Relaxed structures: Pa-3 MgTe2(100) on Pca21 ZrO2(100)

1 cell of MgTe2(100) on 2 of ZrO2(100), with [001] along [011]; the film is strained by +2.1% and +1.7% in the plane and −1.0% along its normal. The learned potential PET-MAD placed the film on the substrate, for up to three pairs of terminations. DFT then relaxed up to 6 Å on each side of the interface, with the rest of the substrate held and the rest of the film rigid, and the same atoms of each slab alone.

The interface (14 Mg, 56 O, 28 Te and 28 Zr atoms), relaxed in r2SCAN+rVV10:
126
Lattice="5.0641 5.0854 0 -5.0641 5.0854 0 0 0 56" pbc="T T F"
O 0.026 3.837 6.965
O 0.026 8.922 6.965
O -2.555 6.23 7.148
O 2.509 6.23 7.148
Zr 1.216 2.555 7.915
Zr 1.216 7.64 7.915
Zr -1.234 5.036 8.071
Zr 3.831 5.036 8.071
O -2.325 3.485 8.77
O 2.74 3.485 8.77
O 0.097 1.267 9.026
O 0.097 6.352 9.026
O 0.111 3.8 9.563
O 0.111 8.885 9.563
O -2.299 5.948 9.893
O 2.765 5.948 9.893
Zr -1.213 2.543 10.512
Zr -1.213 7.628 10.512
Zr -3.875 5.065 10.8
Zr 1.19 5.065 10.8
O -2.859 3.311 11.395
O 2.206 3.311 11.395
O -0.178 1.264 11.813
O -0.178 6.349 11.813
O -0.184 3.803 12.135
O -0.184 8.888 12.135
O -2.889 5.795 12.606
O 2.175 5.795 12.606
Zr 1.179 2.551 13.142
Zr 1.179 7.636 13.142
Zr -1.179 5.094 13.466
Zr 3.885 5.094 13.466
O -2.175 3.252 14.002
O 2.889 3.252 14.002
O 0.195 1.272 14.53
O 0.195 6.357 14.53
O 0.195 3.814 14.714
O 0.195 8.9 14.714
O -2.175 5.795 15.241
O 2.889 5.795 15.241
Zr -1.179 2.551 15.778
Zr -1.179 7.636 15.778
Zr -3.885 5.094 16.102
Zr 1.179 5.094 16.102
O -2.889 3.252 16.638
O 2.175 3.252 16.638
O -0.195 1.272 17.166
O -0.195 6.357 17.166
O -0.195 3.814 17.35
O -0.195 8.9 17.35
O -2.889 5.795 17.877
O 2.175 5.795 17.877
Zr 1.179 2.551 18.413
Zr 1.179 7.636 18.413
Zr -1.179 5.094 18.738
Zr 3.885 5.094 18.738
O -2.175 3.252 19.274
O 2.889 3.252 19.274
O 0.191 1.268 19.765
O 0.187 6.356 19.769
O 0.168 3.821 20.054
O 0.162 8.91 20.07
O -2.192 5.837 20.506
O 2.868 5.838 20.482
Zr -1.2 2.528 21.082
Zr -1.198 7.612 21.072
Zr -3.863 5.099 21.375
Zr 1.195 5.108 21.379
O -2.858 3.348 21.888
O 2.234 3.342 21.891
O -0.094 1.293 22.358
O -0.11 6.403 22.38
O -0.136 3.874 22.806
O -0.117 8.975 22.925
O 2.368 6.003 23.068
O -2.73 5.967 23.166
Zr 1.236 2.541 23.703
Zr 1.279 7.595 23.73
Zr -1.192 5.132 24.077
Zr 3.881 5.174 24.077
O -2.325 3.498 24.557
O 2.446 3.773 24.569
O -0.041 1.614 25.024
O 0.268 6.345 25.035
Te -2.287 5.562 26.885
Te -0.74 9.213 26.908
Mg 0.157 1.756 27.045
Mg 0.414 6.535 27.061
Te 1.735 4.125 27.947
Te -2.245 3.022 27.999
Te 0.273 0.603 29.933
Te -0.724 6.677 29.933
Mg -2.213 4.216 30.803
Mg 2.884 4.184 30.798
Te 0.357 2.82 31.578
Te 1.494 6.765 31.577
Te 4.026 4.219 33.5
Te -2.175 5.363 33.498
Mg 0.351 1.681 34.282
Mg 0.353 6.764 34.279
Te -2.182 3.077 35.064
Te 1.741 4.222 35.066
Te 0.35 0.533 36.982
Te -0.791 6.762 36.981
Mg -2.177 4.22 37.764
Mg 2.886 4.221 37.766
Te 0.357 2.82 38.549
Te 1.494 6.765 38.547
Te 4.026 4.219 40.47
Te -2.175 5.363 40.468
Mg 0.353 6.764 41.25
Mg 0.351 1.681 41.253
Te -2.182 3.077 42.034
Te 1.741 4.222 42.036
Te 0.35 0.533 43.952
Te -0.791 6.762 43.952
Mg 2.939 4.213 44.769
Mg -2.189 4.278 44.767
Te 0.364 2.868 45.44
Te 1.543 6.776 45.436
Te 3.964 4.157 47.584
Te -2.243 5.302 47.58
Mg 0.225 1.748 48.006
Mg 0.418 6.633 48.005
Te -2.255 2.925 49.044
Te 1.591 4.146 49.049

The strained slab of Pa-3 MgTe2(100) alone (14 Mg and 28 Te atoms), relaxed in r2SCAN+rVV10:
42
Lattice="5.0641 5.0854 0 -5.0641 5.0854 0 0 0 35.84" pbc="T T F"
Te 4.143 4.3 6.644
Te -2.137 5.51 6.633
Mg 0.455 1.613 7.679
Mg 0.247 6.895 7.679
Te -2.151 3.14 8.103
Te 1.77 4.283 8.107
Te 0.3 0.496 10.247
Te -0.874 6.757 10.245
Mg -2.211 4.176 10.919
Mg 2.792 4.236 10.92
Te 0.319 2.827 11.736
Te 1.455 6.772 11.734
Te 3.988 4.226 13.658
Te -2.214 5.37 13.656
Mg 0.312 1.688 14.44
Mg 0.314 6.771 14.437
Te -2.221 3.083 15.222
Te 1.702 4.229 15.223
Te 0.311 0.54 17.14
Te -0.829 6.769 17.139
Mg -2.215 4.227 17.922
Mg 2.848 4.228 17.924
Te 0.319 2.827 18.707
Te 1.455 6.772 18.705
Te 3.988 4.226 20.628
Te -2.214 5.37 20.626
Mg 0.312 1.688 21.41
Mg 0.314 6.771 21.407
Te -2.221 3.083 22.192
Te 1.702 4.229 22.194
Te 0.311 0.54 24.11
Te -0.829 6.769 24.11
Mg 2.9 4.22 24.927
Mg -2.228 4.285 24.925
Te 0.326 2.875 25.598
Te 1.504 6.783 25.594
Te 3.925 4.164 27.741
Te -2.282 5.309 27.738
Mg 0.186 1.754 28.164
Mg 0.379 6.64 28.163
Te -2.293 2.932 29.202
Te 1.552 4.153 29.207
